Relaxed structures: amorphous Hf44Zr35Y21 oxynitride with 8% N

A learned potential made each cell by melting and quenching, and DFT then relaxed it at 0 K.

A cell of the glass, with its volume free (Hf15N5O57Y7Zr12), relaxed in r2SCAN+rVV10:
96
Lattice="10.8616 0 0 0 10.8616 0 0 0 10.8616" pbc="T T T"
O 3.925 6.409 0.027
Hf 6.886 2.259 0.138
Hf 8.069 7.824 0.262
O 6.605 6.155 0.664
Y 2.256 10.398 0.651
N 8.187 1 0.809
O 9.452 9.111 0.807
Zr 5.016 8.105 0.903
O 5.278 1.44 1.039
O 3.291 3.641 1.073
O 9.285 6.435 1.082
O 1.221 5.656 1.344
Zr 7.969 4.899 1.63
O 6.816 8.714 1.624
O 4.301 9.767 1.703
N 0.054 0.524 1.982
O 9.775 3.917 1.969
O 7.097 3.143 2.12
O 2.678 1.077 2.191
Zr 3.357 5.391 2.19
Y 6.446 10.762 2.31
Zr 9.375 1.826 2.385
Zr 4.182 2.39 2.481
O 1.748 9.172 2.459
O 4.205 7.225 2.555
Y 10.417 9.14 2.74
O 4.808 4.271 3.107
Hf 0.293 4.968 3.097
O 8.505 10.685 3.202
O 10.436 6.907 3.487
Hf 3.404 8.88 3.546
Hf 1.371 0.966 3.738
O 0.267 2.701 3.678
O 2.179 4.833 3.656
O 7.834 5.367 3.727
O 5.657 1.512 3.85
O 5.313 9.751 4.142
O 8.616 2.152 4.329
Y 6.657 3.553 4.363
O 3.242 2.129 4.467
O 0.093 10.281 4.678
O 2.772 10.502 4.777
Zr 9.018 6.561 4.919
O 10.391 4.89 5.074
N 2.729 7.76 5.055
Zr 8.854 10.68 5.119
N 8.357 8.579 5.187
Zr 4.594 0.529 5.373
O 5.502 6.931 5.387
Hf 10.105 2.896 5.533
Zr 6.299 8.653 5.608
O 1.112 2.03 5.899
O 4.697 4.436 6.129
Zr 1.432 9.041 6.103
O 7.083 0.137 6.151
Hf 2.879 3.149 6.23
Hf 3.733 6.474 6.323
O 2.248 5.012 6.536
O 10.616 7.918 6.454
O 9.632 1.095 6.587
O 7.571 3.268 6.555
O 4.732 9.783 6.744
O 4.588 1.971 6.832
O 8.94 6.148 6.937
O 10.402 3.587 7.414
Y 0.359 5.742 7.353
O 1.408 10.537 7.409
O 2.01 7.591 7.542
Hf 5.818 3.545 7.574
O 6.93 8.41 7.552
Zr 8.924 8.169 7.653
Hf 7.889 0.784 7.966
Zr 0.586 1.366 7.993
O 2.212 2.671 8.145
N 4.511 7.042 8.219
O 6.98 5.072 8.44
O 9.121 10.094 8.457
Hf 5.353 9.235 8.588
Hf 8.746 3.902 8.682
O 6.915 2.382 8.905
O 9.428 1.853 9.043
O 6.472 10.747 9.109
O 4.658 4.142 9.218
O 10.129 5.102 9.438
O 1.653 5.736 9.413
Hf 2.744 7.482 9.372
O 9.322 7.522 9.504
Hf 5.61 5.962 9.576
O 1.063 0.748 9.945
Y 2.634 3.863 9.905
O 6.303 7.997 10.001
O 3.832 9.151 10.056
O 1.19 8.187 10.533
Y 9.899 0.078 10.577
O 8.015 3.934 10.653
Hf 0.078 6.471 10.7

A cell of the glass, with its volume free (Hf15N5O57Y7Zr12), relaxed in r2SCAN+rVV10:
96
Lattice="10.6187 0 0 0 10.6187 0 0 0 10.6187" pbc="T T T"
Y 1.532 6.425 0.036
Hf 3.851 3.638 0.366
O 5.634 4.551 0.382
O 0.363 0.597 0.621
O 1.681 3.473 0.572
O 10.406 8.287 0.598
O 8.097 5.309 0.719
O 2.699 8.099 0.671
Y 7.303 3.096 0.846
O 9.533 2.688 0.944
O 5.253 7.21 0.888
O 3.368 0.048 1.028
O 5.198 1.99 1.199
O 5.722 9.827 1.218
O 8.083 7.773 1.703
O 8.808 10.358 1.771
Zr 4.028 8.593 2.009
O 1.637 5.795 2.145
Y 6.695 6 2.2
Hf 10.23 1.462 2.499
Zr 3.783 1.331 2.608
N 3.702 3.565 2.553
Hf 10.171 8.695 2.57
Hf 7.105 9.367 2.557
Zr 1.694 3.897 2.721
O 1.773 1.548 2.946
O 6.713 3.779 2.948
O 1.531 8.742 3.157
O 10.281 6.863 3.289
O 3.645 7.115 3.422
O 5.963 7.916 3.367
O 8.492 1.767 3.505
O 3.917 10.111 3.661
O 10.591 3.178 3.797
O 8.151 5.523 3.918
O 10.414 10.54 3.861
Hf 1.683 6.838 4.025
O 6.719 0.021 4.085
O 8.58 8.742 4.093
Zr 5.186 3.708 4.333
Hf 8.457 3.582 4.444
O 4.451 1.876 4.554
O 1.87 4.819 4.653
Y 1.89 10.436 4.699
Zr 8.596 0.12 5.043
Zr 9.043 6.917 5.026
Zr 4.938 7.307 5.067
O 0.373 7.485 5.488
N 4.763 5.303 5.585
Zr 5.378 0.359 5.663
N 6.842 3.397 5.715
O 9.687 4.657 5.894
O 6.971 6.921 5.924
O 2.963 7.363 5.907
Hf 0.951 3.662 6.049
O 1.371 1.666 6.156
O 9.271 1.72 6.173
O 5.225 8.994 6.244
O 3.464 0.137 6.382
O 9.557 9.612 6.534
O 7.196 10.614 6.658
O 1.48 9.566 6.777
O 2.83 3.606 7.008
Zr 6.502 5.077 6.969
Hf 3.328 5.631 7.288
O 1.168 5.69 7.324
O 9.153 7.005 7.253
Zr 10.617 0.565 7.438
O 5.26 1.606 7.351
Hf 0.359 8.016 7.444
Hf 3.432 8.873 7.464
Y 7.126 8.404 7.589
Hf 3.258 1.755 7.678
Y 7.501 1.972 7.768
Hf 9.751 5.081 7.971
N 4.638 7.209 7.988
O 0.272 3.43 8.204
O 8.016 4.109 8.184
O 5.068 4.628 8.208
O 1.998 7.901 8.703
O 1.601 1.132 8.852
O 10.52 9.542 8.914
N 9.422 1.315 8.98
O 7.151 6.538 9.013
O 3.922 10.101 9.008
O 3.927 2.169 9.614
O 10.201 6.133 9.625
O 7.925 8.89 9.62
Zr 5.222 6.262 9.733
O 3.266 5.321 9.865
O 6.973 1.184 9.979
Hf 0.313 2.369 10.013
Y 1.822 9.797 10.226
Zr 9.107 10.377 10.252
Hf 5.079 0.542 10.366
Hf 8.609 7.052 10.49

A cell of the glass, with its volume free (Hf15N5O57Y7Zr12), relaxed in r2SCAN+rVV10:
96
Lattice="10.787 0 0 0 10.787 0 0 0 10.787" pbc="T T T"
O 8.523 10.158 0.078
Zr 4.013 6.296 0.333
O 5.959 9.746 0.409
Hf 2.659 0.855 0.672
Zr 5.299 3.078 0.683
O 1.516 2.494 1.246
O 8.456 7.375 1.199
Y 1.497 8.506 1.216
Zr 9.814 0.54 1.266
O 0.852 10.602 1.275
O 6.506 1.383 1.376
Zr 10.609 3.657 1.353
O 4.104 4.665 1.718
Zr 7.228 8.854 1.66
N 4.005 1.899 1.946
O 6.594 4.134 2.002
O 2.994 7.142 2.076
O 5.623 7.231 2.089
O 3.307 9.943 2.053
O 1.304 4.73 2.539
O 9.329 4.781 2.575
N 9.603 2.081 2.686
O 8.828 9.847 2.672
Zr 2.716 3.239 2.825
O 0.521 7.437 2.874
Hf 5.371 1.004 3.163
Hf 5.358 5.423 3.215
Y 9.323 6.793 3.19
Zr 4.303 8.635 3.209
N 6.108 9.876 3.327
Hf 8.062 3.457 3.361
Zr 1.926 6.263 3.775
O 6.724 2.125 4.134
O 1.555 2.227 4.108
O 7.593 7.737 4.123
O 4.112 4.028 4.265
O 4.02 6.661 4.297
O 6.708 4.774 4.529
Hf 7.883 9.812 4.491
Hf 10.507 1.477 4.553
O 0.543 10.457 4.629
O 4.34 1.504 4.942
O 9.21 3.304 5.14
O 3.977 9.206 5.073
O 1.6 7.571 5.274
O 1.376 4.785 5.407
O 8.756 0.577 5.527
O 9.325 6.026 5.494
Hf 5.529 3.237 5.695
O 9.364 8.729 5.752
Hf 0.493 9.091 5.988
Y 2.406 2.534 6.117
Zr 7.705 7.152 6.165
O 6.883 9.278 6.198
O 0.209 2.043 6.44
Hf 10.485 4.721 6.443
Y 3.639 7.411 6.425
Y 4.947 10.638 6.46
O 6.33 1.544 6.649
Zr 8.168 2.342 6.711
O 5.82 6.697 6.846
O 2.845 0.6 7.121
N 6.967 4.026 7.127
O 4.16 3.556 7.225
O 1.673 8.345 7.671
Y 8.464 9.888 7.651
O 0.098 10.397 7.69
O 4.073 9.111 7.828
O 9.591 3.482 7.947
O 0.049 5.936 8.018
O 8.345 7.74 8.037
O 3.292 5.914 8.074
O 1.475 3.14 8.257
Hf 5.923 5.328 8.332
O 8.61 1.193 8.438
Hf 0.004 1.668 8.532
Hf 2.232 10.173 8.479
O 6.362 10.27 8.718
Hf 3.12 3.89 9.031
Hf 1.572 6.752 9.004
O 7.554 5.38 9.464
Zr 8.519 3.587 9.645
Hf 4.938 8.984 9.617
O 1.345 0.774 9.691
Y 9.136 6.837 9.945
O 5.497 7.097 9.881
O 6.72 2.623 9.959
O 4.885 4.627 10.003
O 3.527 10.405 10.065
O 3.684 2.358 10.217
Zr 7.06 0.609 10.263
O 2.289 5.288 10.347
O 0.344 7.719 10.295
O 3.035 7.907 10.264
N 9.758 2.13 10.643
O 9.834 4.826 10.664

A cell of the glass, with its volume free (Hf15N5O57Y7Zr12), relaxed in r2SCAN+rVV10:
96
Lattice="10.6453 0 0 0 10.6453 0 0 0 10.6453" pbc="T T T"
O 7.404 3.596 0.089
N 1.162 6.602 0.122
O 1.722 3.417 0.216
O 3.115 8.91 0.268
O 5.566 10.018 0.254
O 2.184 0.748 0.403
O 3.987 5.104 0.57
O 4.477 1.768 0.675
O 10.137 1.025 0.78
Hf 10.008 7.639 1.038
Hf 8.565 2.196 1.322
O 9.93 3.892 1.282
Hf 8.179 5.125 1.263
Hf 3.366 3.369 1.447
Y 6.718 8.442 1.507
Hf 0.906 10.373 1.547
Hf 3.985 10.522 1.482
Y 2.923 6.992 1.746
O 6.95 6.337 2.336
O 0.897 8.392 2.315
O 4.63 8.462 2.413
O 9.668 6.133 2.492
O 8.84 8.661 2.474
O 5.145 3.306 2.593
O 2.052 4.769 2.69
O 8.012 0.96 2.765
O 7.904 3.72 2.857
O 2.641 2.177 3.012
O 2.539 10.178 2.975
O 5.14 0.137 3.109
Zr 0.105 4.502 3.137
O 4.268 5.878 3.096
O 0.158 0.111 3.473
Zr 5.91 4.904 3.49
Zr 8.792 10.197 3.84
O 10.27 2.651 3.916
O 2.214 7.149 3.996
O 7.018 8.922 4.235
Y 4.979 1.911 4.312
Hf 1.446 8.961 4.256
Hf 5.027 9.034 4.332
Y 8.715 6.976 4.414
Zr 1.44 1.7 4.498
Zr 2.944 5.326 4.539
N 10.05 5.229 4.929
Zr 8.443 3.388 4.963
O 4.481 4.118 5.115
N 7.232 5.104 5.1
O 10.216 8.656 5.071
O 4.865 7.047 5.347
O 6.895 2.164 5.36
O 1.655 3.648 5.37
O 3.198 8.982 5.562
O 8.916 0.275 5.745
O 3.263 1.703 5.687
O 5.173 10.574 5.77
O 1.32 0.007 5.91
O 2.128 5.971 6.473
O 8.005 7.329 6.536
Zr 6.378 6.188 6.584
Hf 0.348 4.759 6.652
O 9.36 3.332 6.806
Hf 3.418 0.071 6.892
Y 7.01 0.451 6.864
Zr 10.257 9.88 6.917
Hf 3.574 7.35 6.989
Y 3.398 3.462 7.267
O 4.541 5.458 7.484
O 5.464 8.023 7.695
O 0.129 8.197 7.989
O 2.951 9.105 8.111
O 8.452 9.767 8.106
O 2.705 1.471 8.234
O 7.175 2.147 8.255
O 1.441 3.82 8.334
O 9.96 5.422 8.26
O 5.126 0.229 8.424
O 7.042 5.433 8.453
O 0.018 0.491 8.562
Zr 8.357 3.734 8.616
Y 8.643 7.33 8.628
O 4.847 3.376 9.104
O 3.46 6.962 9.109
Zr 4.752 8.799 9.448
Hf 1.235 1.904 9.519
Zr 4.986 5.5 9.527
Zr 1.569 8.19 9.536
O 9.922 2.962 9.573
Hf 5.786 1.647 9.772
Hf 9.18 10.408 9.921
Hf 0.305 4.843 10.104
O 5.792 7.271 10.388
N 9.142 6.097 10.5
O 7.641 0.987 10.594
O 8.342 8.654 10.551
N 0.185 9.271 10.604

A cell of the glass, with its volume free (Hf15N5O57Y7Zr12), relaxed in r2SCAN+rVV10:
96
Lattice="10.6734 0 0 0 10.6734 0 0 0 10.6734" pbc="T T T"
Hf 1.725 0.452 0.052
O 8.496 6.635 0.133
Hf 7.073 8.158 0.486
N 6.694 3.552 0.614
O 7.962 0.928 0.653
O 8.918 9.266 0.696
O 0.518 8.069 0.757
O 1.768 2.27 1.053
O 4.272 4.444 1.08
O 2.986 9.917 1.125
O 4.929 1.536 1.243
O 5.555 9.277 1.291
Zr 8.557 3.578 1.565
O 0.561 0.041 1.731
Zr 9.603 7.229 1.835
Y 2.488 5.441 1.917
Zr 9.246 10.663 2.201
O 3.336 7.436 2.387
Hf 4.384 10.647 2.355
N 9.541 2.07 2.535
Hf 5.348 3.338 2.485
O 7.54 7.787 2.54
O 0.779 4.045 2.627
O 8.876 5.319 2.636
O 0.635 6.654 2.791
Y 1.576 8.814 2.775
Zr 0.949 2.021 2.917
O 9.841 8.824 3.148
Y 5.287 7.408 3.34
O 2.619 0.626 3.378
O 7.3 3.169 3.373
O 3.565 3.332 3.636
N 5.532 5.136 3.588
O 5.139 1.447 3.763
O 7.838 10.569 3.803
O 4.859 9.511 4.064
O 10.446 0.542 4.196
Hf 0.312 5.218 4.215
Zr 7.595 5.084 4.407
O 2.34 5.492 4.383
Zr 8.809 1.973 4.595
Hf 8.355 8.466 4.604
O 9.518 6.673 4.877
Hf 6.162 0.206 4.96
Zr 3.245 1.739 5.027
O 1.3 2.673 5.003
O 6.997 6.993 4.989
O 1.683 9.162 4.988
N 9.365 3.866 5.063
Zr 4.084 4.838 5.089
O 4.411 6.856 5.607
O 7.132 1.755 5.932
Zr 0.451 10.53 5.947
O 9.771 8.976 6
O 7.019 9.333 5.994
O 6.456 4.58 6.155
O 0.576 5.351 6.339
Y 3.34 8.631 6.311
O 4.711 0.436 6.447
O 3.857 3.109 6.403
O 9.876 1.467 6.488
O 2.216 0.715 6.658
Hf 10.669 3.322 6.66
Hf 10.295 7.132 6.785
Y 6.168 6.671 7.164
O 1.655 7.574 7.4
Zr 7.074 3.175 7.532
O 8.492 6.738 7.562
O 9.042 3.758 7.941
Y 6.28 10.121 7.889
O 4.878 8.417 7.957
Hf 3.846 1.677 8.077
O 1.238 3.752 8.213
O 4.115 5.403 8.299
Hf 2.157 5.661 8.508
O 10.111 9.355 8.598
O 7.6 1.164 8.712
N 5.429 2.881 8.811
O 6.922 5.096 8.758
O 0.027 6.36 8.826
Hf 8.871 5.46 9.185
O 4.842 0.329 9.328
O 2.183 9.742 9.312
O 2.456 1.874 9.424
Zr 0.866 8.217 9.502
O 7.301 9.196 9.47
Hf 8.954 10.613 9.685
O 2.619 7.146 9.829
O 10.569 1.163 9.976
Zr 5.27 4.808 10.03
Hf 0.868 3.202 10.134
Y 4.091 8.675 10.134
Hf 6.266 1.686 10.412
O 1.891 4.852 10.421
O 5.63 6.881 10.504
O 9.722 4.067 10.576

A cell of the glass, with its volume free (Hf15N5O57Y7Zr12), relaxed in r2SCAN+rVV10:
96
Lattice="10.7686 0 0 0 10.7686 0 0 0 10.7686" pbc="T T T"
O 5.097 8.168 0.065
O 8.287 4.845 0.335
Zr 7.049 0.613 0.367
O 10.577 6.54 0.412
Y 6.592 6.378 0.535
O 6.803 2.541 0.694
O 3.859 5.789 0.728
Zr 0.937 2.803 0.908
Hf 1.885 6.119 0.926
O 2.471 8.114 1.004
O 3.157 1.927 1.208
O 8.42 8.056 1.253
Hf 1.365 9.88 1.363
O 8.582 0.053 1.578
O 9.859 2.809 1.697
O 5.896 10.238 1.658
Zr 4.407 8.562 1.924
Hf 7.971 3.831 2.032
O 0.842 1 2.099
O 1.695 4.247 2.177
O 6.2 4.759 2.297
Zr 9.819 7.059 2.517
O 6.065 7.415 2.5
O 0.229 9.023 2.697
O 3.051 9.986 2.656
Zr 7.443 9.355 2.785
O 8.846 5.449 2.881
O 1.032 6.541 2.945
Hf 9.61 1.138 2.973
Y 3.243 1.369 3.347
O 3.603 7.173 3.293
O 8.076 2.392 3.432
Hf 5.08 5.809 3.54
O 8.608 8.042 4.007
Hf 1.689 4.897 4.142
O 8.241 10.712 4.131
Y 1.917 8.461 4.263
O 6.119 9.222 4.293
O 4.926 2.133 4.423
O 3.692 4.821 4.747
O 10.487 0.792 4.769
O 2.066 2.795 4.764
O 10.662 4.607 4.751
O 2.412 0.071 5.141
Y 6.947 1.611 5.12
Hf 7.076 7.795 5.345
N 5.742 6.275 5.438
O 1.811 6.485 5.7
O 3.661 8.493 5.759
O 0.27 8.556 5.758
Hf 1.129 1.49 5.962
Y 9.383 9.935 5.966
O 8.482 3.066 6.075
Zr 9.56 4.799 6.332
O 8.339 6.345 6.265
Zr 3.836 6.524 6.286
Y 4.126 2.916 6.351
O 5.265 0.738 6.727
Hf 3.571 10.247 6.786
O 7.983 0.675 6.869
O 7.361 8.948 6.937
O 0.185 3.098 7.054
O 5.941 3.508 7.387
Zr 0.829 7.543 7.388
O 10.518 0.593 7.508
N 2.503 1.332 7.628
O 2.87 4.463 7.592
Zr 9.052 2.208 7.825
Y 6.695 5.743 7.791
O 10.676 5.753 7.941
N 2.148 9.098 7.956
Hf 6.549 10.514 8.056
N 4.492 6.703 8.186
O 4.827 9.467 8.234
O 8.463 4.263 8.289
O 10.253 8.79 8.344
Zr 1.522 3.256 8.575
Hf 0.958 10.449 8.886
O 7.691 1.608 9.198
O 4.032 3.052 9.432
Hf 6.11 3.052 9.399
O 8.22 6.864 9.409
Zr 3.588 8.273 9.44
Hf 3.806 5.176 9.515
O 2.206 6.734 9.555
O 10.425 3.315 9.714
N 5.872 4.972 9.748
Hf 9.629 5.217 9.736
O 7.641 9.833 9.741
O 5.427 0.807 9.759
O 1.416 1.589 9.975
Zr 9.106 8.545 10.088
Hf 3.503 1.25 10.201
O 2.691 10.17 10.322
O 1.854 4.347 10.361
O 0 9.825 10.607
